Relaxed structures: amorphous SiO2/HfO2 with an oxide layer of 75% Gd and 25% Nd

Each slab has the added oxide between SiO2 below and HfO2 above. Learned potentials melted, quenched and relaxed it. DFT then relaxed only its middle, for up to 12 steps.

A slab (Gd6Hf24Nd2O108Si24), relaxed in r2SCAN:
164
Lattice="10.5 0 0 0 10.5 0 0 0 29" pbc="T T F"
O 1.267 0.123 5.047
O 6.557 0.323 5.242
O 2.345 2.781 5.219
O 0.49 7.967 5.152
O 9.202 10.196 5.288
O 3.813 0.568 5.359
O 9.549 5.747 5.54
O 5.148 8.707 5.648
Si 0.176 9.542 5.62
Si 2.338 1.19 5.677
O 1.743 5.409 5.705
O 7.135 4.186 5.865
O 4.388 4.452 5.933
Si 0.481 6.482 5.938
Si 5.132 10.328 5.905
O 7.004 6.656 5.961
Si 2.765 4.144 6.074
Si 8.097 5.47 6.241
Si 7.849 10.387 6.173
Si 6.256 7.944 6.58
Si 5.749 4.013 6.756
O 7.51 8.94 6.843
O 0.181 9.492 7.234
O 1.971 1.234 7.26
O 5.652 2.505 7.31
O 7.8 0.941 7.434
O 5.297 0.058 7.53
O 0.517 6.892 7.512
O 2.685 3.723 7.645
O 8.501 5.274 7.816
O 5.387 7.601 7.91
Si 6.307 1.23 8.082
O 5.978 4.854 8.146
Si 0.326 8.301 8.302
Si 2.272 2.344 8.39
Si 7.359 5.173 8.967
O 1.54 8.774 9.242
O 3.618 2.099 9.4
Si 5.735 7.521 9.44
O 9.542 8.28 9.404
O 1.125 2.016 9.466
O 6.477 1.359 9.661
O 6.998 6.556 9.732
O 6.186 8.968 10.036
O 7.897 4.152 10.078
O 4.373 7.143 10.215
Gd 1.437 0.014 10.512
Si 3.517 2.591 10.955
Si 9.537 8.216 11.039
O 3.231 4.184 11.053
Si 6.418 1.574 11.238
O 3.251 9.321 11.518
O 9.92 6.734 11.561
Si 3.929 7.858 11.585
Si 6.568 9.049 11.599
O 5.02 2.294 11.677
Si 7.874 3.989 11.706
O 8.06 8.502 11.78
O 10.45 9.332 11.792
O 2.646 1.546 11.863
O 7.67 2.345 11.86
O 6.26 0.113 11.996
O 9.27 4.354 12.423
O 6.666 4.73 12.397
O 1.231 5.034 12.426
Si 2.82 5.074 12.382
O 3.201 6.703 12.432
O 5.372 8.24 12.436
Si 10.264 5.614 12.683
Gd 3.972 0.245 13.123
O 3.592 4.421 13.597
Gd 5.575 4.074 14.137
O 10.161 6.303 14.13
O 8.14 10.209 14.125
Gd 9.792 8.789 14.208
O 2.844 9.388 14.328
O 6.218 1.822 14.746
O 5.511 9.919 14.717
Si 6.889 0.269 14.912
O 5.928 6.101 14.997
Gd 4.599 7.959 15.06
O 0.277 0.094 15.273
O 8.313 7.147 15.851
O 4.383 3.461 16.034
O 1.602 4.918 16.018
O 0.349 8.085 16.066
Hf 1.889 9.711 16.058
Hf 10.41 5.995 16.268
Si 6.85 6.549 16.258
O 7.33 0.386 16.49
O 3.081 0.857 16.512
O 9.32 4.151 16.519
Nd 9.438 1.514 16.599
O 3.102 8.06 16.554
Hf 5.36 1.802 16.748
O 6.054 7.815 16.953
Hf 2.944 4.197 17.224
O 6.793 5.43 17.442
O 6.763 2.706 17.861
Nd 8.333 8.524 17.944
O 5.045 0.253 18.015
O 1.698 2.754 18.09
O 9.166 6.242 18.119
O 1.149 6.351 18.061
O 3.811 5.75 18.222
O 9.81 10.284 18.157
Hf 8.314 4.258 18.277
O 2.008 9.671 18.27
O 4.224 2.75 18.407
Hf 2.769 7.519 18.413
Hf 2.943 1.091 18.578
O 9.376 2.48 18.625
Gd 5.718 6.366 19.318
O 4.293 8.166 19.52
Hf 5.755 2.499 19.72
Hf 0.443 3.011 19.728
Hf 0.042 6.309 19.722
Hf 0.458 9.655 19.656
O 9.65 8.15 19.791
Hf 5.432 9.811 19.755
O 9.532 4.551 19.927
O 6.864 8.271 19.879
O 6.711 4.346 20.006
O 1.361 1.059 20.079
O 1.62 7.926 20.143
O 4.16 0.931 20.214
O 6.848 0.914 20.162
O 1.571 4.617 20.18
O 0.423 2.767 21.79
O 5.67 2.773 21.795
O 0.415 6.271 21.793
O 5.667 6.267 21.78
O 0.416 9.761 21.795
O 5.67 9.762 21.788
O 2.947 2.765 21.988
O 8.196 2.769 21.983
O 2.941 6.266 21.982
O 8.194 6.269 21.992
O 2.944 9.765 21.983
O 8.195 9.77 21.996
Hf 1.832 1.015 22.274
Hf 7.083 1.019 22.279
Hf 1.831 4.516 22.273
Hf 7.08 4.519 22.273
Hf 1.826 8.016 22.277
Hf 7.082 8.018 22.273
Hf 4.415 2.766 23.378
Hf 9.667 2.769 23.372
Hf 4.417 6.266 23.365
Hf 9.665 6.268 23.381
Hf 4.416 9.763 23.37
Hf 9.668 9.767 23.382
O 0.46 1.018 23.745
O 5.709 1.016 23.746
O 0.46 4.519 23.745
O 5.71 4.523 23.745
O 5.708 8.013 23.741
O 3.269 1.014 23.801
O 8.52 1.025 23.807
O 3.269 4.517 23.799
O 8.518 4.517 23.802
O 0.459 8.018 23.755
O 3.268 8.016 23.797
O 8.517 8.019 23.807

A slab (Gd6Hf24Nd2O108Si24), relaxed in r2SCAN:
164
Lattice="10.5 0 0 0 10.5 0 0 0 30" pbc="T T F"
O 7.506 3.908 5.44
O 5.923 6.235 5.63
O 10.264 2.8 5.718
Si 8.931 3.667 6.226
Si 6.281 4.722 6.201
O 1.143 0.468 6.348
O 4.933 3.802 6.273
O 3.517 6.931 6.259
O 5.306 8.948 6.272
O 2.437 2.69 6.354
O 9.44 5.187 6.536
Si 5.055 7.336 6.495
O 4.754 1.205 6.566
Si 0.943 2.064 6.633
O 1.452 8.335 6.754
Si 3.985 2.627 6.902
O 1.377 5.684 7.079
Si 4.836 10.209 7.23
Si 2.263 7.018 7.262
Si 1.723 9.815 7.333
O 8.547 2.899 7.609
O 6.855 5.044 7.691
O 3.308 9.922 7.658
Si 10.419 5.594 7.757
O 5.298 7.05 8.083
O 0.447 2.175 8.203
O 3.798 2.827 8.507
O 10.167 6.987 8.534
O 5.816 10.239 8.536
Si 6.586 6.3 8.675
O 7.691 7.498 8.74
Si 9.658 3 8.788
O 2.628 7.058 8.842
O 1.031 9.946 8.754
O 10.247 4.505 8.94
Si 9.061 7.602 9.549
O 5.976 2.272 9.788
Si 5.779 0.611 9.936
Si 4.338 2.466 9.975
O 9.508 9.078 9.993
O 6.495 5.786 10.248
Si 0.57 9.483 10.183
O 4.165 0.859 10.349
O 9.364 2.459 10.274
Si 2.554 7.117 10.438
O 3.943 7.79 10.902
O 1.33 8.165 10.866
O 6.746 0.031 11.036
O 3.679 3.482 11.014
O 8.758 6.85 10.961
O 0.759 0.209 11.184
O 2.296 5.731 11.222
O 1.064 3.444 11.472
Si 7.273 6.458 11.533
Si 10.046 2.946 11.679
Si 2.472 4.206 11.847
O 6.404 7.841 11.916
O 9.02 3.986 12.311
Si 4.771 7.54 12.264
Si 0.194 0.293 12.706
O 10.054 1.766 12.818
O 4.756 6.056 12.777
Gd 7.414 9.724 12.829
O 9.612 9.612 12.926
O 7.616 5.881 13.001
O 10.439 5.934 13.296
O 4.205 8.612 13.342
O 2.756 4.022 13.427
Si 9.013 5.14 13.447
Gd 0.833 8.087 13.624
O 1.379 10.49 13.74
O 6.118 9.944 14.478
Gd 4.126 5.478 14.782
O 2.132 6.738 14.799
Si 4.851 9.029 14.822
Nd 2.266 1.86 14.86
O 9.069 4.707 15.014
O 9.974 7.602 15.161
O 4.418 1.904 15.407
Hf 0.508 5.61 15.376
O 5.333 7.602 15.523
O 5.857 4.263 15.613
O 3.678 9.666 15.746
O 1.213 3.754 15.784
Si 5.534 2.781 16.159
O 6.964 2.011 16.286
O 7.801 9.162 16.843
O 3.658 5.86 16.965
O 8.18 6.575 17.02
O 0.763 9.223 16.966
O 9.941 1.432 17.06
O 0.719 6.515 17.098
Gd 2.68 7.909 17.116
Hf 9.568 8.107 17.09
O 2.114 1.42 17.181
Gd 7.811 4.428 17.175
Hf 6.481 7.688 17.306
Gd 4.212 0.459 17.619
Hf 8.004 0.934 17.678
Hf 0.777 2.956 17.664
O 4.856 2.971 17.686
O 5.008 8.819 18.055
O 9.927 4.391 18.206
O 6.005 5.739 18.262
Hf 0.786 0.12 18.46
Hf 4.076 4.681 18.473
O 6.261 0.438 18.638
O 2.111 4.263 18.557
O 7.986 2.622 18.67
O 2.628 9.75 18.717
O 9.333 9.959 18.717
Hf 0.76 5.853 19.093
O 9.888 7.398 19.128
O 2.283 7.159 19.272
O 0.533 1.917 19.401
O 7.166 7.935 19.485
Hf 5.926 9.549 20.056
Hf 6.119 6.286 20.267
Nd 9.344 3.238 20.408
O 4.476 5.114 20.4
Hf 9.294 8.825 20.393
O 4.676 7.88 20.486
Hf 2.846 8.695 20.483
O 0.704 9.591 20.554
O 7.69 5.172 20.736
O 4.164 10.321 20.718
O 0.468 4.989 20.782
O 7.759 10.091 20.822
O 2.477 1.453 22.37
O 5.978 1.457 22.37
O 9.478 1.452 22.371
O 2.476 6.7 22.354
O 5.974 6.704 22.353
O 9.48 6.701 22.357
O 2.477 4.171 22.554
O 5.979 4.176 22.557
O 9.481 4.171 22.552
O 2.476 9.426 22.561
O 5.979 9.429 22.564
O 9.476 9.425 22.561
Hf 0.729 5.288 22.836
Hf 4.227 5.287 22.835
Hf 7.731 5.287 22.833
Hf 0.727 0.04 22.853
Hf 4.227 0.039 22.852
Hf 7.729 0.041 22.854
Hf 2.476 7.946 23.943
Hf 5.977 7.947 23.943
Hf 9.477 7.949 23.944
Hf 2.478 2.703 23.952
Hf 5.979 2.705 23.952
Hf 9.48 2.705 23.951
O 0.731 1.406 24.328
O 4.229 1.405 24.327
O 7.729 1.408 24.329
O 4.226 6.65 24.311
O 0.73 6.651 24.312
O 7.726 6.653 24.307
O 0.728 3.85 24.37
O 4.227 3.848 24.368
O 7.731 3.85 24.367
O 0.725 9.093 24.374
O 4.225 9.091 24.372
O 7.728 9.093 24.376

A slab (Gd6Hf24Nd2O108Si24), relaxed in r2SCAN:
164
Lattice="10.5 0 0 0 10.5 0 0 0 29" pbc="T T F"
O 0.204 5.249 5.101
O 2.096 7.242 5.234
O 9.776 2.42 5.356
O 7.37 8.236 5.44
O 7.091 1.838 5.502
O 10 7.893 5.457
O 4.869 7.239 5.57
O 8.949 10.359 5.565
Si 0.604 6.722 5.722
Si 10.411 3.842 5.938
Si 8.625 1.405 5.988
Si 8.78 8.806 6.038
O 4.255 3.054 6.106
Si 3.409 7.758 6.079
O 3.461 9.398 6.104
Si 6.324 7.329 6.292
Si 5.748 2.313 6.389
O 1.421 3.504 6.521
O 7.015 5.874 6.481
O 5.224 0.851 6.91
O 9.135 4.276 6.851
Si 2.862 2.906 7.028
Si 3.783 0.12 7.135
O 2.651 1.291 7.097
O 6.499 3.457 7.261
Si 7.624 4.631 7.305
O 0.657 6.54 7.339
O 8.755 1.414 7.631
O 3.221 7.095 7.557
O 8.639 8.682 7.687
O 6.136 8.044 7.756
Si 1.826 6.92 8.381
O 3.176 3.6 8.486
Si 7.291 8.768 8.646
O 3.758 9.966 8.596
O 7.843 4.937 8.869
O 7.026 10.352 8.894
Si 8.044 1.074 9.026
O 1.609 8.354 9.077
O 1.89 5.722 9.452
O 7.286 2.382 9.647
Si 2.883 9.17 9.708
Si 3.071 4.612 9.814
O 9.316 0.723 9.959
O 7.641 8.024 10.032
Si 7.888 3.841 10.075
O 4.402 5.554 10.145
O 3.918 8.15 10.385
O 9.41 3.349 10.646
O 2.095 10.041 10.809
Si 9.846 1.754 11.074
O 0.962 1.867 11.06
O 2.616 4.004 11.207
Si 4.458 6.842 11.163
O 7.099 4.572 11.255
Si 7.276 8.106 11.643
Si 2.091 0.857 11.736
O 5.922 7.189 11.746
O 3.53 1.402 11.988
O 7.198 9.628 12.083
Nd 0.644 4.463 12.283
O 3.416 6.582 12.425
O 9.325 1.26 12.487
O 8.513 7.408 12.598
Si 7.158 4.258 12.86
O 6.379 2.874 13.03
O 1.329 0.421 13.182
O 8.766 4.327 13.209
Gd 10.082 9.255 13.322
Gd 7.337 0.885 13.514
O 1.548 3.041 13.632
Nd 4.163 2.687 13.673
Si 3.001 7.544 13.694
O 1.448 7.988 13.722
O 3.987 8.816 13.652
O 6.624 5.411 13.864
Hf 8.682 6.129 14.235
O 0.182 5.63 14.287
O 5.289 0.541 14.369
Si 1.335 1.616 14.372
O 8.441 9.806 14.469
Si 4.815 9.576 14.838
O 3.11 6.659 15.1
O 2.732 1.54 15.163
O 0.048 1.443 15.281
O 9.775 7.777 15.253
O 6.012 8.536 15.268
O 7.727 1.964 15.661
Hf 1.049 6.787 15.767
O 4.888 3.407 15.893
O 7.646 6.555 15.901
Hf 7.963 8.623 15.983
O 3.829 9.68 16.12
Gd 5.423 6.144 16.157
Hf 9.41 1.702 16.889
O 9.072 10.165 16.9
Hf 6.453 2.704 17.017
Gd 2.967 2.485 17.146
O 0.794 5.455 17.098
O 1.477 8.084 17.619
O 8.327 3.264 17.728
O 0.677 2.656 17.82
O 7.187 8.565 17.826
Hf 3.196 9.167 17.835
O 6.224 4.668 17.898
O 4.418 7.388 17.859
O 2.306 0.536 18.053
O 6.9 0.924 18.069
O 2.995 4.419 18.292
O 4.749 2.334 18.53
Hf 8.404 9.901 18.773
Hf 1.026 4.489 18.878
O 9.628 0.998 18.983
O 4.495 9.844 19.243
Hf 7.898 4.446 19.325
O 9.676 5.145 19.329
O 9.411 8.344 19.335
Gd 5.85 7.936 19.429
Hf 1.023 1.064 19.484
Hf 5.673 0.913 19.63
Gd 4.704 4.377 19.588
Hf 0.719 7.841 19.577
O 1.773 2.762 20.137
O 6.838 2.812 20.13
O 6.753 5.968 20.09
O 1.679 6.15 20.069
O 1.588 9.583 20.065
O 6.956 9.829 20.189
O 0.387 0.917 21.756
O 5.635 0.916 21.757
O 0.386 4.415 21.753
O 5.635 4.416 21.759
O 0.385 7.921 21.755
O 5.636 7.915 21.755
O 2.913 7.921 21.947
O 2.914 0.92 21.95
O 8.164 0.913 21.956
O 2.914 4.419 21.952
O 8.162 4.412 21.952
O 8.163 7.917 21.954
Hf 1.8 2.669 22.238
Hf 7.048 2.663 22.242
Hf 1.8 6.171 22.236
Hf 7.049 6.165 22.241
Hf 1.797 9.67 22.236
Hf 7.049 9.666 22.241
Hf 4.383 0.917 23.342
Hf 9.637 0.915 23.344
Hf 4.386 4.418 23.343
Hf 9.636 4.414 23.339
Hf 4.383 7.919 23.339
Hf 9.636 7.918 23.341
O 0.431 2.669 23.712
O 5.68 2.666 23.715
O 0.432 6.17 23.709
O 5.682 6.17 23.715
O 0.427 9.67 23.711
O 5.674 9.666 23.709
O 3.238 2.67 23.767
O 8.489 2.666 23.769
O 3.24 6.17 23.762
O 8.491 6.165 23.764
O 3.233 9.67 23.766
O 8.485 9.666 23.774

A slab (Gd6Hf24Nd2O108Si24), relaxed in r2SCAN:
164
Lattice="10.5 0 0 0 10.5 0 0 0 29" pbc="T T F"
O 7.592 0.254 5.091
O 5.003 0.852 5.082
O 8.409 8.034 5.097
O 10.147 10.115 5.317
O 2.281 0.068 5.368
O 4.732 4.597 5.531
O 7.334 5.437 5.469
O 6.743 2.852 5.637
Si 8.635 9.6 5.619
Si 6.46 1.243 5.752
O 3.147 2.494 5.835
O 2.041 4.934 5.805
Si 3.574 0.929 5.88
O 9.927 5.965 5.902
Si 8.407 6.592 5.927
Si 6.264 4.363 6.087
Si 3.355 4.049 6.22
Si 0.918 10.482 6.266
Si 0.693 5.272 6.673
O 0.814 1.424 6.989
O 8.428 9.501 7.228
O 6.341 0.931 7.344
O 0.218 3.897 7.338
O 3.861 0.274 7.356
O 7.872 6.981 7.419
O 5.873 8.886 7.535
O 0.94 9.397 7.47
O 6.105 4.55 7.719
O 3.555 4.084 7.846
O 1.153 6.205 7.901
Si 7.405 8.448 7.924
Si 5.293 10.36 7.997
Si 0.314 2.493 8.079
O 9.287 2.164 8.472
Si 4.897 4.13 8.759
Si 1.639 8.88 8.894
O 3.079 7.989 9.09
Si 0.737 6.27 9.487
O 7.556 8.647 9.506
O 4.662 5.611 9.562
O 0.552 7.898 9.642
O 5.083 10.476 9.585
O 0.75 2.434 9.686
O 5.251 3.007 9.828
O 1.894 10.249 9.752
Si 9.581 1.836 10.014
Si 3.565 6.71 10.067
O 10.351 5.173 10.176
O 2.183 5.851 10.226
O 9.748 0.282 10.426
O 8.656 2.608 10.995
Si 7.375 8.343 11.091
Si 5.03 10.377 11.195
Si 2.03 0.003 11.35
O 6.988 6.835 11.313
Gd 1.429 3.966 11.386
Si 5.033 2.963 11.482
O 3.934 7.121 11.606
O 6.205 9.386 11.665
O 3.528 9.911 11.737
O 5.238 1.366 11.837
O 3.649 3.71 11.766
O 8.76 8.782 11.847
Si 9.77 10.02 11.871
O 1.782 1.443 12.029
O 0.87 9.523 12.071
O 6.223 3.7 12.347
Gd 5.634 5.916 12.631
O 9.44 0.614 13.03
Gd 8.139 2.574 13.021
O 10.249 3.42 13.138
O 1.291 5.611 13.148
Nd 2.646 7.731 13.546
Gd 0.879 1.292 14.138
Si 0.502 4.553 14.082
O 6.619 7.189 14.106
O 4.069 6.095 14.54
O 4.638 8.979 14.575
O 1.994 9.742 14.612
O 1.619 3.517 14.731
O 7.397 1.91 15.129
Si 6.002 8.23 15.121
O 9.99 5.126 15.183
O 6.975 9.41 15.716
O 10.01 0.125 15.858
Gd 4.239 0.221 15.933
O 4.519 2.542 15.911
O 2.154 1.306 16.112
Si 4.633 5.951 16.057
O 0.807 7.561 16.125
O 5.876 4.894 16.348
Hf 8.096 0.436 16.425
Hf 2.648 3.216 16.447
Hf 1.122 9.485 16.394
O 5.426 7.365 16.482
Hf 6.368 2.908 16.636
Hf 0.048 5.87 16.931
O 3.352 5.494 17.028
O 3.038 9.468 17.322
O 6.099 0.86 17.368
O 0.958 3.987 17.444
O 8.322 2.41 17.458
O 8.886 6.221 17.958
O 3.013 2.757 18.347
O 8.373 10.08 18.313
O 0.814 9.905 18.444
O 6.323 3.545 18.606
Gd 6.59 6.061 18.563
O 0.846 6.468 18.709
Hf 2.853 6.238 19.078
O 4.691 6.631 19.14
O 4.622 0.026 19.343
Hf 1.146 2.986 19.349
Hf 2.74 9.878 19.253
Hf 6.546 10.006 19.333
Hf 8.376 2.98 19.352
O 9.998 1.659 19.596
O 10.059 4.202 19.616
Nd 4.717 2.352 19.74
Hf 9.859 10.064 19.708
Hf 9.68 6.256 19.885
O 7.036 8.215 19.905
O 2.51 8.103 20.028
O 2.219 1.192 20.092
O 7.274 1.258 20.082
O 2.37 4.571 20.074
O 7.808 4.921 20.099
O 9.711 8.19 20.178
O 0.801 2.942 21.663
O 6.05 2.945 21.674
O 0.798 6.446 21.667
O 6.045 6.447 21.68
O 0.796 9.937 21.663
O 6.044 9.94 21.676
O 3.33 2.941 21.864
O 8.577 2.943 21.868
O 3.328 6.441 21.861
O 8.574 6.443 21.868
O 3.325 9.938 21.869
O 8.573 9.938 21.872
Hf 2.216 1.189 22.146
Hf 2.214 4.69 22.146
Hf 2.211 8.189 22.149
Hf 7.465 1.19 22.158
Hf 7.462 4.691 22.161
Hf 7.458 8.191 22.162
Hf 4.799 2.939 23.258
Hf 10.054 2.939 23.251
Hf 4.794 6.44 23.261
Hf 10.049 6.439 23.254
Hf 4.798 9.938 23.261
Hf 10.053 9.937 23.253
O 0.847 1.187 23.617
O 6.094 1.192 23.629
O 0.848 4.686 23.62
O 6.094 4.688 23.635
O 0.847 8.192 23.627
O 6.094 8.195 23.641
O 3.652 1.191 23.68
O 8.907 1.191 23.68
O 3.651 4.693 23.677
O 8.906 4.693 23.682
O 3.651 8.187 23.68
O 8.905 8.187 23.685

A slab (Gd6Hf24Nd2O108Si24), relaxed in r2SCAN:
164
Lattice="10.5 0 0 0 10.5 0 0 0 30" pbc="T T F"
O 1.678 7.81 5.493
O 2.26 10.498 5.725
O 1.025 2.388 5.935
O 1.518 5.007 5.99
O 9.948 6.637 5.958
O 4.038 8.484 6.145
O 7.526 5.428 6.264
Si 1.042 6.544 6.274
Si 2.509 8.99 6.251
Si 2.102 1.363 6.601
O 3.497 2.172 6.59
O 5.216 6.1 6.625
O 5.747 3.474 6.665
Si 0.705 3.779 6.71
O 9.637 4.157 6.684
O 5.687 0.768 6.75
Si 9.001 5.64 6.812
Si 6.244 4.941 7.111
Si 4.978 2.168 7.205
Si 4.938 7.596 7.153
O 6.199 8.6 7.425
O 2.074 9.091 7.803
O 1.365 6.654 7.873
Si 6.011 10.142 7.892
O 1.629 1.094 8.149
O 0.963 3.523 8.312
O 8.922 6.267 8.304
O 4.189 7.248 8.521
O 7.383 0.137 8.56
O 9.574 1.588 8.609
O 6.573 4.87 8.718
O 4.911 2.234 8.848
Si 1.471 7.997 8.799
O 4.709 10.22 8.918
Si 0.591 2.062 8.952
O 10.448 8.305 9.226
Si 8.236 1.189 9.428
Si 6.048 3.386 9.476
O 7.421 2.593 9.601
Si 9.476 7.025 9.632
Si 3.896 7.454 10.097
O 2.297 7.791 10.173
O 0.902 1.934 10.533
Si 4.593 10.301 10.546
O 10.384 6.015 10.569
O 8.24 7.499 10.58
O 8.707 0.624 10.83
O 4.203 6.081 10.82
O 3.213 0.566 10.93
O 5.36 3.759 10.866
O 4.511 8.702 10.935
O 5.771 0.468 11.4
Si 1.774 0.944 11.517
Si 4.305 4.691 11.62
O 2.814 4.074 11.697
O 0.943 10.187 11.973
Si 10.421 5.711 12.179
Si 7.963 7.305 12.179
O 0.224 4.072 12.428
O 6.389 7.053 12.43
Gd 9.416 1.717 12.475
O 8.901 6.048 12.681
O 1.782 1.976 12.838
O 7.373 2.138 12.779
Si 1.77 3.637 12.849
Si 6.156 1.123 12.889
O 1.094 6.453 12.988
O 8.456 8.591 13.014
O 4.851 5.002 13.101
Gd 2.003 8.6 13.091
O 4.839 1.772 13.524
Si 5.288 6.523 13.515
O 3.924 7.379 13.704
O 6.598 10.316 13.877
O 9.258 0.354 14.119
Si 8.13 9.738 14.128
O 2.184 3.946 14.36
O 2.746 10.227 14.424
Gd 3.31 1.801 14.894
O 6.068 6.403 14.926
O 1.274 8.18 15.157
Gd 2.33 6.085 15.311
O 8.047 9.015 15.601
O 6.994 3.249 16.271
Nd 5.803 8.445 16.267
Hf 2.481 9.454 16.294
Hf 6.055 4.902 16.41
O 4.095 4.96 16.414
O 3.869 0.48 16.612
O 3.594 7.76 16.637
O 0.596 6.213 16.725
Gd 9.928 8.326 16.651
O 0.682 10.178 16.84
O 6.917 6.683 17.272
Nd 7.464 1.429 17.651
O 9.605 1.992 18.292
O 5.395 2.148 18.324
O 5.764 9.805 18.265
O 9.166 9.829 18.372
O 2.181 1.716 18.52
O 2.042 4.384 18.474
O 5.906 4.811 18.538
O 2.525 9.664 18.468
O 9.146 4.591 18.562
Hf 0.443 5.612 18.605
Gd 3.744 5.83 18.571
Hf 0.456 0.605 18.7
Hf 3.985 0.784 18.7
O 9.49 7.178 18.816
Hf 7.678 5.917 18.998
O 1.754 6.972 19.301
O 7.468 2.297 19.847
O 4.296 7.597 19.792
Hf 9.285 3.152 20.05
Hf 5.665 3.312 20.02
Hf 9.041 8.793 20.037
Hf 2.184 3.155 20.09
O 7.307 7.55 20.062
Hf 2.504 8.575 20.086
Hf 5.802 8.906 20.076
O 3.954 2.139 20.317
O 0.472 1.993 20.388
O 0.494 9.664 20.35
O 0.432 4.617 20.523
O 3.959 4.651 20.483
O 4.072 10.043 20.512
O 7.467 4.716 20.601
O 7.503 10.005 20.576
O 2.237 3.516 22.18
O 5.74 3.516 22.181
O 9.24 3.517 22.183
O 2.239 8.766 22.169
O 5.737 8.768 22.169
O 9.24 8.771 22.168
O 2.238 0.792 22.364
O 5.739 0.792 22.367
O 9.239 0.797 22.365
O 2.239 6.04 22.375
O 5.74 6.04 22.373
O 9.239 6.043 22.363
Hf 3.987 10.176 22.649
Hf 7.489 10.179 22.65
Hf 0.488 4.925 22.664
Hf 3.989 4.926 22.665
Hf 7.49 4.925 22.665
Hf 0.488 10.178 22.651
Hf 2.239 2.258 23.759
Hf 5.739 2.258 23.761
Hf 9.239 2.259 23.763
Hf 2.239 7.514 23.756
Hf 5.74 7.515 23.756
Hf 9.24 7.513 23.75
O 0.49 3.551 24.136
O 3.987 3.551 24.134
O 7.488 3.551 24.137
O 0.488 8.804 24.122
O 3.987 8.805 24.123
O 7.485 8.804 24.119
O 0.489 1.109 24.182
O 3.987 1.109 24.18
O 7.489 1.109 24.184
O 0.484 6.364 24.185
O 3.989 6.364 24.188
O 7.493 6.365 24.185

A slab (Gd6Hf24Nd2O108Si24), relaxed in r2SCAN:
164
Lattice="10.5 0 0 0 10.5 0 0 0 30" pbc="T T F"
O 5.72 2.302 5.529
O 0.426 2.668 5.464
O 3.056 2.138 5.586
O 8.345 2.953 5.616
O 6.562 4.777 6.094
Si 6.883 3.196 6.224
Si 9.728 3.36 6.324
Si 4.426 1.811 6.377
Si 1.737 2.535 6.42
O 10.031 4.957 6.449
O 4.343 6.039 6.419
O 3.531 8.483 6.497
O 1.696 6.511 6.598
O 4.562 0.267 6.753
Si 3.181 6.99 6.999
Si 5.746 5.693 7.143
O 1.871 3.975 7.188
Si 0.891 5.282 7.289
O 1.403 1.349 7.496
O 6.633 6.939 7.631
Si 4.098 9.515 7.62
O 4.299 2.592 7.8
O 6.863 2.815 7.819
O 9.836 2.84 7.879
O 9.449 0.381 8.353
Si 0.095 1.511 8.451
O 5.412 4.876 8.505
O 5.341 8.984 8.509
Si 5.512 3.273 8.619
O 3.284 7.019 8.633
O 7.892 8.933 8.681
O 0.522 5.616 8.828
Si 6.588 8.017 8.835
O 2.936 9.624 8.771
Si 8.285 10.323 9.377
Si 2.851 8.222 9.62
O 7.199 0.899 9.787
O 0.624 1.504 9.986
O 1.242 7.94 9.994
O 5.514 3.01 10.215
Si 0.741 6.383 10.245
O 6.65 7.567 10.389
O 3.542 8.388 11.014
O 8.487 9.608 10.951
O 1.911 5.711 11.164
O 9.94 6.461 11.2
Si 0.286 1.92 11.546
Si 7.382 8.509 11.498
O 0.726 3.476 11.641
O 3.376 3.584 11.627
Si 4.989 3.609 11.634
O 9.246 1.769 11.847
Gd 7.236 1.214 11.964
Si 2.008 4.339 12.02
O 5.522 5.119 11.973
Gd 1.917 9.408 12.103
O 6.213 9.456 12.206
O 1.233 1.015 12.555
O 8.102 7.597 12.599
O 5.597 2.606 12.738
Si 9.678 7.141 12.675
O 0.111 8.473 12.919
Si 5.102 8.966 13.389
O 3.625 9.557 13.356
Si 5.613 5.758 13.469
O 5.291 7.338 13.459
O 1.984 4.562 13.642
O 9.908 6.33 14.024
O 7.737 1.989 14.293
O 4.438 5.019 14.354
O 6.818 5.185 14.389
O 10.32 2.894 14.725
O 5.764 9.661 14.679
Nd 1.568 1.301 14.943
Si 3.075 4.331 14.881
O 3.48 2.753 15.044
Gd 5.899 3.022 15.008
Si 9.058 2.009 15.22
Gd 10.106 8.666 15.286
O 9.692 0.519 15.547
O 7.744 8.07 15.55
Gd 0.247 5.073 15.655
O 1.553 9.75 15.796
Si 6.623 9.185 15.968
O 2.421 5.008 16.141
O 7.166 0.095 16.518
Gd 6.86 6.135 16.525
O 0.446 7.162 16.649
O 8.643 2.468 16.764
O 5.833 4.001 17.008
O 8.903 5.402 17.049
O 5.641 8.363 17.001
O 0.628 3.448 17.405
O 9.365 8.999 17.457
Hf 8.758 0.376 17.689
Nd 2.004 8.987 17.976
Hf 9.563 7.18 18.167
Hf 9.271 3.636 18.429
O 0.286 0.365 18.566
O 7.258 7.05 18.55
O 4.042 10.11 18.757
Hf 5.599 3.709 18.984
Hf 1.754 3.885 18.987
O 3.792 4.655 18.976
O 0.09 5.334 18.981
O 3.761 7.514 19.038
O 7.285 9.954 19.009
O 7.45 4.469 19.127
Hf 5.586 8.627 19.057
O 8.351 1.861 19.152
O 0.764 7.735 19.35
O 2.609 2.16 19.609
O 5.577 1.94 19.864
O 0.15 2.935 19.859
O 8.998 7.348 20.247
Hf 3.847 0.741 20.318
Hf 0.421 1.001 20.373
Hf 3.967 6.117 20.404
Hf 7.421 6.1 20.411
Hf 7.288 0.74 20.467
O 5.716 7.26 20.59
Hf 0.19 6.382 20.733
O 5.569 4.787 20.813
O 2.06 5.263 20.821
O 5.564 10.048 20.889
O 2.073 10.338 20.863
O 9.173 0.108 20.962
O 9.125 5.006 21.032
O 0.355 3.082 22.505
O 3.857 3.082 22.502
O 7.365 3.08 22.506
O 0.354 8.334 22.495
O 3.856 8.334 22.495
O 7.36 8.329 22.497
O 0.354 0.36 22.689
O 3.859 0.36 22.691
O 7.358 0.357 22.687
O 0.353 5.607 22.697
O 3.854 5.607 22.699
O 7.357 5.606 22.698
Hf 2.103 4.493 22.988
Hf 5.605 4.495 22.989
Hf 9.105 4.489 22.992
Hf 2.105 9.746 22.975
Hf 5.607 9.743 22.979
Hf 9.106 9.74 22.975
Hf 0.355 1.825 24.085
Hf 3.858 1.829 24.084
Hf 7.358 1.822 24.084
Hf 0.354 7.081 24.081
Hf 3.853 7.082 24.082
Hf 7.356 7.079 24.084
O 2.102 8.373 24.448
O 2.106 0.679 24.504
O 5.61 0.678 24.507
O 9.104 0.674 24.505
O 2.107 3.12 24.459
O 5.605 3.121 24.459
O 9.106 3.117 24.467
O 2.103 5.932 24.512
O 5.605 5.934 24.511
O 9.103 5.93 24.515
O 5.602 8.375 24.454
O 9.105 8.372 24.453
